Relaxed surfaces of MnP2Li4O4 (P-421m)

Miller indices refer to the conventional cell with roughly a = 4.2 Å, c = 14.7 Å. A slab's termination, or an adsorbate's site, needn't be the most stable one. Unless it was free, the lattice is the bulk crystal's, which may come from another functional.

A (203) slab (48 Li, 12 Mn, 48 O and 24 P atoms), relaxed in r2SCAN with the first 60 atoms held:
132
Lattice="4.2138 0 0 0 31.5704 0 0 0 28.0214" pbc="T T F"
O 2.991 20.622 11.438
P 2.107 12.783 11.646
O 1.222 4.701 11.748
O 0.876 15.919 11.673
Li 2.107 8.001 11.856
Li 0 23.787 11.856
O 3.337 31.562 11.998
Li 0 3.253 12.08
Li 2.107 19.038 12.08
O 1.231 22.299 12.162
Li 0 14.289 12.304
Li 2.107 30.074 12.304
O 3.329 17.589 12.412
O 2.983 6.372 12.487
P 0 9.507 12.514
O 0.884 1.669 12.722
P 2.107 5.177 12.921
Li 0 20.987 12.932
Mn 2.107 10.723 13.045
Mn 0 26.509 13.045
P 0 0.485 13.17
Li 2.107 16.245 13.159
O 2.991 3.993 13.369
P 2.107 27.725 13.577
O 0.876 30.86 13.604
O 1.222 19.643 13.678
Li 0 7.158 13.787
Li 2.107 22.943 13.787
O 3.337 14.933 13.929
Li 2.107 2.409 14.011
Li 0 18.194 14.011
O 1.231 5.67 14.093
Li 2.107 13.445 14.235
Li 0 29.231 14.235
O 3.329 0.96 14.343
O 2.983 21.313 14.417
P 0 24.449 14.445
O 0.884 16.61 14.653
Li 0 4.358 14.862
P 2.107 20.118 14.852
Mn 0 9.88 14.976
Mn 2.107 25.665 14.976
P 0 15.426 15.1
Li 2.107 31.187 15.09
O 2.991 18.934 15.299
P 2.107 11.096 15.508
O 0.876 14.232 15.535
O 1.222 3.014 15.609
Li 2.107 6.314 15.717
Li 0 22.099 15.717
Li 0 1.565 15.941
Li 2.107 17.351 15.941
O 3.337 29.875 15.859
O 1.231 20.611 16.023
Li 0 12.602 16.165
Li 2.107 28.387 16.165
O 2.983 4.684 16.348
O 3.329 15.902 16.274
P 0 7.82 16.375
O 0.884 31.552 16.583
Li 0.081 7.894 7.392
O 1.154 6.485 7.795
O 3.349 1.62 8.133
Li 0.048 4.943 8.17
Li 2.335 9.836 8.157
Li 1.913 0.565 8.324
O 2.903 8.109 8.526
P 0.179 11.075 8.715
O 0.759 3.431 8.854
P 2.052 6.879 8.98
P 4.149 2.205 9.282
Li 0.063 22.688 9.311
O 2.959 5.714 9.386
Mn 2.242 12.093 9.397
Mn 0.047 28.239 9.572
O 0.873 1.061 9.79
O 1.198 21.355 9.8
P 2.138 29.337 9.774
Li 0.011 8.852 10.002
O 3.408 16.634 10.014
Li 2.066 4.049 10.063
O 1.214 7.362 10.186
Li 1.937 15.637 10.182
Li 0.073 19.813 10.19
Li 2.314 24.779 10.222
Li 4.163 31.068 10.328
O 3.276 2.662 10.492
O 2.934 23.005 10.503
P 0.148 26.03 10.61
O 0.866 18.336 10.834
Li 4.19 5.977 10.971
P 2.085 21.777 10.984
Mn 2.183 27.33 11.148
Li 2.094 1.353 11.225
Mn 0.045 11.554 11.158
P 4.203 17.127 11.211
P 2.096 3.476 16.811
Li 4.201 19.25 16.797
Mn 2.152 9.05 16.864
Mn 0.076 24.844 16.873
P 4.192 30.396 17.037
Li 2.083 14.626 17.05
O 2.973 2.267 17.188
P 2.255 26.143 17.411
O 1.169 17.941 17.53
O 0.828 29.169 17.518
Li 2.056 21.106 17.693
Li 2.18 0.79 17.832
Li 4.044 4.966 17.84
O 3.321 13.241 17.836
Li 0.207 27.395 17.799
O 1.301 3.97 18.008
Li 2.118 11.751 18.02
Li 4.173 16.555 17.958
O 2.98 19.542 18.232
P 0.031 22.837 18.247
O 3.305 30.818 18.221
Mn 2.154 23.935 18.45
Mn 0.135 8.51 18.625
O 0.853 14.889 18.636
P 2.042 18.398 18.74
Li 2.17 29.485 18.711
P 4.159 13.724 19.041
O 2.866 17.172 19.168
P 2.286 9.528 19.307
O 0.796 12.495 19.495
Li 4.02 20.038 19.698
Li 0.228 10.767 19.864
Li 2.155 15.66 19.851
O 1.242 18.983 19.888
O 3.261 14.118 20.226
Li 2.188 12.709 20.63

A (203) slab (48 Li, 12 Mn, 48 O and 24 P atoms), relaxed in r2SCAN with the first 58 atoms held:
132
Lattice="4.2138 0 0 0 31.5704 0 0 0 27.9583" pbc="T T F"
O 3.329 19.277 11.415
O 2.983 8.059 11.49
P 0 11.194 11.517
O 0.884 3.356 11.725
P 2.107 6.864 11.924
Li 0 22.674 11.935
Mn 2.107 12.411 12.049
Mn 0 28.196 12.049
P 0 2.172 12.173
Li 2.107 17.932 12.162
O 2.991 5.68 12.372
O 0.876 0.977 12.607
P 2.107 29.412 12.58
O 1.222 21.33 12.682
Li 0 8.845 12.79
Li 2.107 24.63 12.79
O 3.337 16.621 12.932
Li 2.107 4.096 13.014
Li 0 19.881 13.014
O 1.231 7.357 13.096
Li 2.107 15.133 13.238
Li 0 30.918 13.238
O 3.329 2.648 13.346
O 2.983 23.001 13.42
P 0 26.136 13.448
O 0.884 18.298 13.656
Li 0 6.045 13.866
P 2.107 21.806 13.855
Mn 0 11.567 13.979
Mn 2.107 27.352 13.979
Li 2.107 1.303 14.093
P 0 17.114 14.104
O 2.991 20.622 14.302
P 2.107 12.783 14.511
O 0.876 15.919 14.538
O 1.222 4.701 14.612
Li 2.107 8.001 14.72
Li 0 23.787 14.72
Li 0 3.253 14.944
Li 2.107 19.038 14.944
O 3.337 31.562 14.862
O 1.231 22.299 15.026
Li 0 14.289 15.169
Li 2.107 30.074 15.169
O 3.329 17.589 15.277
O 2.983 6.372 15.351
P 0 9.507 15.378
O 0.884 1.669 15.586
P 2.107 5.177 15.785
Li 0 20.987 15.796
Mn 2.107 10.723 15.91
Mn 0 26.509 15.91
P 0 0.485 16.034
Li 2.107 16.245 16.023
O 2.991 3.993 16.233
P 2.107 27.725 16.441
O 1.222 19.643 16.543
O 0.876 30.86 16.468
O 3.052 3.721 7.198
Li 1.777 2.446 7.294
O 0.267 5.578 8.208
P 3.881 4.155 8.377
Li 2.077 19.658 8.487
Mn 4.193 30.052 8.612
O 0.699 3.032 8.697
O 1.425 22.891 8.745
P 2.059 31.203 8.775
Li 2.396 26.364 8.942
O 3.194 18.324 9.05
Li 1.816 5.51 9.096
Li 0.082 21.836 9.209
Li 4.113 1.272 9.268
Li 2.088 16.763 9.509
O 2.974 24.72 9.578
P 0.09 27.849 9.619
O 3.052 4.342 9.695
Li 4.071 6.929 9.656
O 0.738 20.012 9.65
P 2.159 23.477 9.942
Mn 2.142 29.068 10.124
Li 1.977 2.919 10.215
P 4.125 18.805 10.185
Mn 4.21 13.332 10.456
O 3.066 22.307 10.478
O 0.824 17.636 10.6
O 1.257 6.414 10.712
P 2.096 14.492 10.67
Li 0.104 25.405 10.707
O 3.337 1.695 11.002
Li 4.163 4.847 11.143
Li 2.262 9.769 11.055
Li 2.098 20.799 11.087
O 1.238 23.903 11.126
Li 2.097 0.2 11.276
Li 0.004 15.998 11.341
Li 2.11 22.921 16.617
Li 4.205 7.15 16.681
Li 2.056 2.502 16.816
O 3.345 15.016 16.833
Li 4.205 18.12 16.871
Li 0.155 29.15 16.903
O 1.23 5.654 16.956
O 3.364 0.935 17.247
Li 2.211 13.514 17.251
P 4.203 24.428 17.288
O 2.931 21.283 17.358
O 0.96 16.613 17.481
Mn 2.103 25.587 17.502
Li 4.084 4.431 17.743
Mn 0.034 9.851 17.834
P 2.019 20.115 17.773
P 0.052 15.442 18.017
Li 1.963 0.418 18.299
O 0.944 3.008 18.263
P 2.196 11.07 18.339
O 2.845 18.908 18.308
O 0.867 14.199 18.381
Li 4.194 22.156 18.45
Li 2.006 6.078 18.69
Li 2.188 17.084 18.75
Li 3.922 1.838 18.863
O 1.087 20.595 18.908
Li 0.29 12.556 19.016
P 4.165 7.716 19.185
O 3.532 16.028 19.213
O 2.805 4.317 19.261
Mn 2.086 8.868 19.347
Li 4.184 19.261 19.471
P 1.773 3.194 19.58
O 2.373 1.771 19.749
Li 3.883 4.903 20.663
O 0.944 3.629 20.76

A (100) slab (24 Li, 6 Mn, 24 O and 12 P atoms), relaxed in r2SCAN with the first 24 atoms held:
66
Lattice="4.2138 0 0 0 14.4645 0 0 0 26.9295" pbc="T T F"
O 0.876 4.211 11.354
O 3.329 6.038 11.362
O 1.222 8.427 11.7
O 2.983 10.253 11.708
Mn 0 0 12.584
P 2.107 1.327 12.584
Li 0 2.97 12.584
Li 2.107 5.105 12.584
Li 0 7.232 12.584
P 2.107 9.332 12.584
Li 0 11.494 12.584
O 2.991 8.427 13.469
O 1.231 10.253 13.461
O 3.337 4.211 13.815
O 0.884 6.038 13.807
Mn 2.107 0 14.691
Li 2.107 2.97 14.691
P 0 5.132 14.691
Li 2.107 7.232 14.691
Li 0 9.359 14.691
Li 2.107 11.494 14.691
P 0 13.137 14.691
O 0.876 4.211 15.568
O 3.329 6.038 15.576
Li 0.498 10.019 6.918
O 3.003 10.144 7.329
O 1.343 8.316 7.422
Li 0.181 7.312 8.349
P 2.246 9.229 8.278
O 1.585 2.758 8.362
Li 3.846 2.802 8.39
P 1.864 1.097 8.466
Li 1.853 4.593 8.606
Mn 4.001 0.026 8.743
O 3.133 8.33 9.198
O 1.356 10.107 9.184
O 0.872 5.968 9.527
O 3.346 4.193 9.605
Li 2.186 11.388 10.251
Li 1.974 2.907 10.413
Li 2.133 7.269 10.425
Li 0.055 9.403 10.386
P 4.204 5.126 10.484
P 4.167 13.108 10.596
Mn 2.025 14.419 10.596
O 1.228 8.451 15.938
O 2.926 10.279 16.073
Mn 4.167 0.073 16.738
Li 0.062 7.176 16.692
P 2.09 1.42 16.783
Li 2.212 5.073 16.79
P 2.112 9.266 16.904
Li 4.185 11.424 16.918
Li 0.044 3.12 16.982
O 3.033 8.307 17.69
O 1.103 6.146 17.851
O 1.24 10.007 17.95
O 3.502 4.464 18.265
Mn 1.999 14.23 18.512
Li 2.502 6.845 18.761
P 4.076 13.117 18.767
Li 0.216 8.373 18.913
Li 1.823 11.531 18.945
P 0.411 5.323 19.044
Li 2.236 3.621 19.265
O 3.944 6.52 19.804

A (102) slab (24 Li, 6 Mn, 24 O and 12 P atoms), relaxed in r2SCAN:
66
Lattice="4.2138 0 0 0 16.7405 0 0 0 24.8814" pbc="T T F"
Li 0.045 7.194 7.332
O 3.344 0.736 7.422
O 1.158 5.775 7.558
Li 1.935 16.361 7.577
Li 0.07 4.147 7.754
O 0.721 2.536 8.264
Mn 0.092 12.557 8.344
O 2.901 7.291 8.539
P 4.139 1.261 8.6
Li 2.334 9.073 8.556
P 2.179 13.63 8.679
P 2.05 6 8.792
O 2.955 4.787 9.024
O 0.878 0.105 9.051
P 0.189 10.245 9.108
Li 2.058 3.025 9.504
Li 4.144 15.257 9.459
O 3.257 1.61 9.842
Mn 2.238 11.468 9.801
O 1.201 6.302 10.047
Li 0.018 7.805 10.086
Li 2.081 0.259 10.523
Li 4.176 4.82 10.637
O 1.22 3.476 11.238
O 3.316 15.55 11.19
Li 2.083 14.084 11.277
Li 4.201 1.984 11.446
Mn 0.109 10.393 11.586
Li 2.086 6.674 11.782
O 0.865 0.38 12.082
O 2.973 5.034 12.175
P 2.198 11.531 12.254
P 4.198 15.903 12.408
P 2.09 3.789 12.473
P 0.091 8.161 12.629
O 0.866 14.658 12.704
O 2.971 2.572 12.8
Li 4.193 13.017 13.098
Mn 2.217 9.299 13.297
Li 2.094 0.968 13.436
Li 4.19 5.61 13.602
O 3.327 16.215 13.643
O 1.209 4.143 13.69
Li 2.07 14.87 14.242
Li 4.187 2.695 14.359
Li 2.126 11.886 14.797
O 3.31 13.388 14.835
O 1.15 1.343 15.039
Mn 0.133 8.224 15.081
Li 2.036 4.437 15.421
Li 4.166 16.667 15.377
O 2.984 2.849 15.831
P 2.297 9.447 15.775
O 0.85 14.905 15.855
P 4.159 13.692 16.089
P 0.072 6.062 16.203
P 2.031 1.693 16.281
Li 0.229 10.618 16.328
O 0.796 12.401 16.344
Mn 2.2 7.135 16.54
O 2.828 0.418 16.617
Li 2.178 15.546 17.125
Li 4.042 3.333 17.304
O 3.267 13.918 17.322
O 1.237 2.217 17.459
Li 2.154 12.5 17.551

A (001) slab (8 Li, 2 Mn, 8 O and 4 P atoms), relaxed in r2SCAN with the first 10 atoms held:
22
Lattice="4.2138 0 0 0 4.2138 0 0 0 27.1014" pbc="T T F"
Li 0 0 11.402
Li 2.107 2.107 11.402
O 3.329 1.222 12.596
O 0.884 2.991 12.596
Li 2.107 0 13.529
P 0 2.107 13.502
O 0.876 1.231 14.423
O 3.337 2.983 14.423
Li 0 0 15.664
Li 2.107 2.107 15.664
Li 0 0 7.14
Li 2.107 2.107 7.14
O 2.99 0.883 8.357
O 1.224 3.33 8.357
P 2.107 0 9.278
Li 0 2.107 9.303
O 1.223 0.884 10.18
O 2.99 3.33 10.18
P 2.107 0 17.284
Mn 0 0 18.566
Mn 2.107 2.107 18.567
P 0 2.107 19.596
